Relaxed structures: Fm-3m TaC(100) on Pbam Bi2Al4O9(010)

9 cells of TaC(100) on 2 of Bi2Al4O9(010), with [02-1] along [101]; the film is strained by +1.9% and −4.0% in the plane and +0.4% along its normal. The learned potential PET-MAD placed the film on the substrate, for up to three pairs of terminations. DFT then relaxed up to 6 Å on each side of the interface, with the rest of the substrate held and the rest of the film rigid, and the same atoms of each slab alone.

The interface (40 Al, 20 Bi, 54 C, 90 O and 54 Ta atoms), relaxed in r2SCAN+rVV10:
258
Lattice="5.6766 7.6954 0 -5.6766 7.6954 0 0 0 48" pbc="T T F"
Bi -0.104 1.95 6.548
Bi -0.104 9.645 6.548
O 1.671 2.85 6.794
O 1.671 10.545 6.794
O -1.239 3.17 7.722
O -1.239 10.865 7.722
Al -2.858 10.312 8.079
Al 2.818 10.312 8.079
O 0.07 0.734 8.305
O 0.07 8.429 8.305
O -2.789 8.524 8.368
O 2.887 8.524 8.368
Al -4.187 7.62 9.233
Al -1.412 7.638 9.242
Al 1.49 7.62 9.233
Al 4.265 7.638 9.242
O 2.351 3.442 9.55
O -2.812 6.432 9.611
O 2.864 6.432 9.611
O 2.351 11.138 9.55
O 0.027 6.534 9.695
O 0.027 14.229 9.695
Bi 0.128 2.687 10.437
Bi 0.128 10.382 10.437
Al -2.91 4.877 10.451
Al 2.767 4.877 10.451
O -4.23 8.617 10.788
O -1.408 8.629 10.779
O 1.446 8.617 10.788
O 4.269 8.629 10.779
O -1.446 4.781 11.478
O -1.446 12.477 11.478
O 1.386 4.856 11.569
O 1.386 12.552 11.569
Bi -0.062 6.415 11.836
Bi -0.062 14.111 11.836
Al -2.809 8.847 11.863
Al 2.868 8.847 11.863
O -2.846 10.478 12.489
O 2.83 10.478 12.489
O 0 2.746 12.624
O 0 10.442 12.624
Al -1.477 3.848 13.178
Al 1.477 3.848 13.178
O -2.838 7.695 13.178
O 2.838 7.695 13.178
Al -1.477 11.543 13.178
Al 1.477 11.543 13.178
O 0 4.949 13.733
O 0 12.645 13.733
O -2.838 4.905 13.884
O 2.838 4.905 13.884
Bi 0 1.285 14.516
Al -2.838 6.551 14.492
Al 2.838 6.551 14.492
Bi 0 8.98 14.516
O -1.421 2.874 14.848
O 1.421 2.874 14.848
O -1.421 10.569 14.848
O 1.421 10.569 14.848
O -4.256 6.722 15.559
O -1.421 6.722 15.559
O 1.421 6.722 15.559
O 4.256 6.722 15.559
Bi 0 5.132 15.892
Al -2.838 10.398 15.916
Al 2.838 10.398 15.916
Bi 0 12.828 15.892
O -2.838 8.753 16.523
O 2.838 8.753 16.523
O 0 1.102 16.675
O 0 8.797 16.675
O -2.838 3.848 17.229
O 2.838 3.848 17.229
Al -4.199 7.695 17.229
Al -1.477 7.695 17.229
Al 1.477 7.695 17.229
Al 4.199 7.695 17.229
O 0 6.594 17.783
O 0 14.289 17.783
O -2.838 6.638 17.935
O 2.838 6.638 17.935
Al -2.838 4.992 18.542
Al 2.838 4.992 18.542
Bi 0 2.563 18.566
Bi 0 10.259 18.566
O -4.256 8.669 18.899
O -1.421 8.669 18.899
O 1.421 8.669 18.899
O 4.256 8.669 18.899
O -1.421 4.821 19.61
O 1.421 4.821 19.61
O -1.421 12.517 19.61
O 1.421 12.517 19.61
Bi 0 6.411 19.943
Bi 0 14.106 19.943
Al -2.838 8.84 19.967
Al 2.838 8.84 19.967
O -2.838 10.486 20.574
O 2.838 10.486 20.574
O 0 2.746 20.726
O 0 10.442 20.726
Al -1.477 3.848 21.28
Al 1.477 3.848 21.28
O -2.838 7.695 21.28
O 2.838 7.695 21.28
Al -1.477 11.543 21.28
Al 1.477 11.543 21.28
O -0.002 4.94 21.843
O 0.005 12.636 21.857
O -2.846 4.896 21.974
O 2.835 4.912 21.984
Al -2.842 6.529 22.575
Al 2.858 6.556 22.573
Bi -0.037 8.966 22.591
Bi -0.002 1.351 22.756
O 1.423 10.473 22.859
O -1.434 10.557 22.946
O 1.461 2.933 23.06
O -1.435 2.974 23.066
O -4.252 6.765 23.631
O 1.453 6.795 23.643
O 4.253 6.803 23.634
O -1.44 6.651 23.698
Bi 0.095 5.039 23.992
Al 2.731 10.484 24.044
Bi -0.01 12.738 24.047
Al -2.755 10.508 24.149
O -0.016 8.833 24.749
O 0.015 1.151 24.894
O -2.83 8.871 24.879
O 2.853 8.927 24.878
O 2.159 11.796 25.06
Al -4.233 7.669 25.218
Al -1.438 7.694 25.211
Al 4.223 7.691 25.232
Al 1.465 7.752 25.209
O -2.473 11.825 25.277
O -0.024 14.382 25.896
O -2.841 6.726 26.095
O 2.809 6.815 26.109
O 0.054 6.918 26.075
O -1.043 4.416 26.162
Al -2.708 4.932 26.33
Al 2.905 5.114 26.71
O 1.528 4.418 27.586
Bi -0.177 5.519 27.672
Bi 0.436 13.255 27.816
O -2.864 4.679 28.108
O -1.707 13.052 28.134
C 1.159 1.589 30.138
Ta -2.874 4.556 30.058
C -0.733 4.146 30.196
Ta 3.869 5.461 30.186
C 1.758 5.887 30.213
C -2.639 6.734 30.219
C 4.279 7.595 30.185
C -0.129 8.438 30.156
C 2.408 10.133 30.185
C -2.005 10.982 30.198
C 0.523 12.673 30.236
Ta 1.463 3.712 30.333
Ta -4.851 7.168 30.304
Ta -1.059 2.006 30.371
Ta -0.423 6.326 30.44
Ta 2.082 8.021 30.395
Ta -2.318 8.862 30.383
Ta 0.202 10.557 30.359
C -1.064 2.018 32.441
C 1.456 3.728 32.44
C -2.95 4.586 32.423
C 3.983 5.443 32.434
C -4.847 7.152 32.446
C 0.196 10.578 32.441
Ta 1.145 1.593 32.512
Ta -0.758 4.176 32.503
Ta 1.792 5.856 32.515
C -0.436 6.303 32.518
Ta -2.675 6.689 32.497
Ta 4.324 7.541 32.499
C 2.095 8.013 32.454
Ta -0.137 8.436 32.533
C -2.33 8.864 32.454
Ta 2.415 10.185 32.506
Ta -2.01 11.036 32.498
Ta 0.523 12.719 32.464
C 1.145 1.593 34.732
Ta -1.068 2.019 34.652
Ta 1.461 3.727 34.659
C -0.751 4.158 34.733
Ta -2.955 4.589 34.701
Ta 3.978 5.442 34.682
C 1.778 5.869 34.737
Ta -0.423 6.297 34.678
C -2.637 6.724 34.736
Ta -4.853 7.152 34.669
C 4.296 7.58 34.73
Ta 2.085 8.015 34.662
C -0.115 8.438 34.744
Ta -2.316 8.859 34.664
C 2.404 10.149 34.733
Ta 0.198 10.576 34.667
C -2.011 11.001 34.731
C 0.512 12.711 34.719
Ta 1.145 1.595 36.941
C -1.063 2.023 36.941
C 1.46 3.733 36.941
Ta -0.747 4.16 36.941
C -2.955 4.588 36.941
C 3.983 5.443 36.941
Ta 1.776 5.871 36.941
C -0.432 6.298 36.941
Ta -2.639 6.726 36.941
C -4.847 7.153 36.941
Ta 4.299 7.581 36.941
C 2.091 8.008 36.941
Ta -0.117 8.436 36.941
C -2.324 8.863 36.941
Ta 2.406 10.146 36.941
C 0.199 10.573 36.941
Ta -2.009 11.001 36.941
Ta 0.514 12.711 36.941
Ta -1.064 2.022 39.117
Ta 1.459 3.732 39.117
Ta -2.956 4.587 39.117
Ta 3.982 5.442 39.117
Ta -0.433 6.297 39.117
Ta -4.849 7.152 39.117
Ta 2.089 8.007 39.117
Ta -2.326 8.862 39.117
Ta 0.197 10.572 39.117
C 1.142 1.595 39.196
C -0.75 4.16 39.196
C 1.773 5.87 39.196
C -2.642 6.725 39.196
C 4.296 7.58 39.196
C -0.119 8.435 39.196
C 2.404 10.145 39.196
C -2.011 11 39.196
C 0.512 12.71 39.196
Ta 1.148 1.597 41.26
Ta -0.744 4.162 41.26
Ta 1.779 5.872 41.26
Ta -2.636 6.727 41.26
Ta 4.302 7.583 41.26
Ta -0.113 8.438 41.26
Ta 2.41 10.148 41.26
Ta -2.005 11.003 41.26
Ta 0.518 12.713 41.26
C -1.059 2.023 41.493
C 1.464 3.733 41.493
C -2.951 4.589 41.493
C 3.987 5.444 41.493
C -0.428 6.299 41.493
C -4.843 7.154 41.493
C 2.095 8.009 41.493
C -2.32 8.864 41.493
C 0.202 10.574 41.493

The strained slab of Fm-3m TaC(100) alone (54 C and 54 Ta atoms), relaxed in r2SCAN+rVV10:
108
Lattice="5.6766 7.6954 0 -5.6766 7.6954 0 0 0 25.6" pbc="T T F"
C 1.226 1.678 7.13
C -0.666 4.243 7.13
C 1.857 5.953 7.129
C -2.558 6.808 7.13
C 4.38 7.663 7.13
C -0.035 8.518 7.13
C 2.488 10.228 7.129
C -1.927 11.083 7.13
C 0.596 12.794 7.13
Ta -0.981 2.106 7.35
Ta 1.542 3.816 7.35
Ta -2.873 4.671 7.35
Ta 4.065 5.526 7.35
Ta -0.35 6.381 7.35
Ta -4.765 7.236 7.35
Ta 2.173 8.091 7.35
Ta -2.242 8.946 7.35
Ta 0.281 10.656 7.35
C -0.981 2.105 9.422
C 1.542 3.816 9.422
C -2.873 4.67 9.422
C 4.065 5.526 9.422
C -0.351 6.381 9.422
C -4.766 7.236 9.422
C 2.172 8.091 9.422
C -2.243 8.946 9.422
C 0.28 10.656 9.422
Ta 1.226 1.678 9.494
Ta -0.666 4.243 9.494
Ta 1.857 5.953 9.494
Ta -2.558 6.808 9.494
Ta 4.38 7.663 9.494
Ta -0.035 8.518 9.494
Ta 2.488 10.228 9.494
Ta -1.927 11.083 9.494
Ta 0.596 12.793 9.494
Ta -0.982 2.105 11.641
Ta 1.541 3.815 11.641
Ta -2.874 4.67 11.641
Ta 4.064 5.526 11.641
Ta -0.351 6.381 11.641
Ta -4.766 7.236 11.641
Ta 2.172 8.091 11.641
Ta -2.243 8.946 11.641
Ta 0.28 10.656 11.641
C 1.226 1.678 11.707
C -0.667 4.243 11.707
C 1.856 5.953 11.707
C -2.559 6.808 11.707
C 4.379 7.663 11.707
C -0.036 8.518 11.707
C 2.487 10.228 11.707
C -1.928 11.083 11.707
C 0.595 12.793 11.707
Ta 1.227 1.678 13.914
C -0.981 2.106 13.914
C 1.542 3.816 13.914
Ta -0.666 4.243 13.914
C -2.873 4.671 13.914
C 4.065 5.526 13.914
Ta 1.857 5.953 13.914
C -0.35 6.381 13.914
Ta -2.558 6.808 13.914
C -4.765 7.236 13.914
Ta 4.38 7.663 13.914
C 2.173 8.091 13.914
Ta -0.035 8.519 13.914
C -2.243 8.946 13.914
Ta 2.488 10.229 13.914
C 0.281 10.656 13.914
Ta -1.927 11.084 13.914
Ta 0.596 12.794 13.914
Ta -0.983 2.105 16.09
Ta 1.54 3.815 16.09
Ta -2.875 4.67 16.09
Ta 4.063 5.525 16.09
Ta -0.352 6.38 16.09
Ta -4.767 7.235 16.09
Ta 2.171 8.09 16.09
Ta -2.244 8.945 16.09
Ta 0.279 10.655 16.09
C 1.224 1.677 16.169
C -0.668 4.243 16.169
C 1.855 5.953 16.169
C -2.56 6.808 16.169
C 4.378 7.663 16.169
C -0.038 8.518 16.169
C 2.486 10.228 16.169
C -1.93 11.083 16.169
C 0.593 12.793 16.169
Ta 1.23 1.68 18.233
Ta -0.662 4.245 18.233
Ta 1.861 5.955 18.233
Ta -2.554 6.81 18.233
Ta 4.384 7.665 18.233
Ta -0.031 8.52 18.233
Ta 2.491 10.23 18.233
Ta -1.924 11.085 18.233
Ta 0.599 12.796 18.233
C -0.977 2.106 18.466
C 1.546 3.816 18.466
C -2.87 4.671 18.466
C 4.068 5.526 18.466
C -0.347 6.381 18.466
C -4.762 7.236 18.466
C 2.176 8.091 18.466
C -2.239 8.946 18.466
C 0.284 10.656 18.466
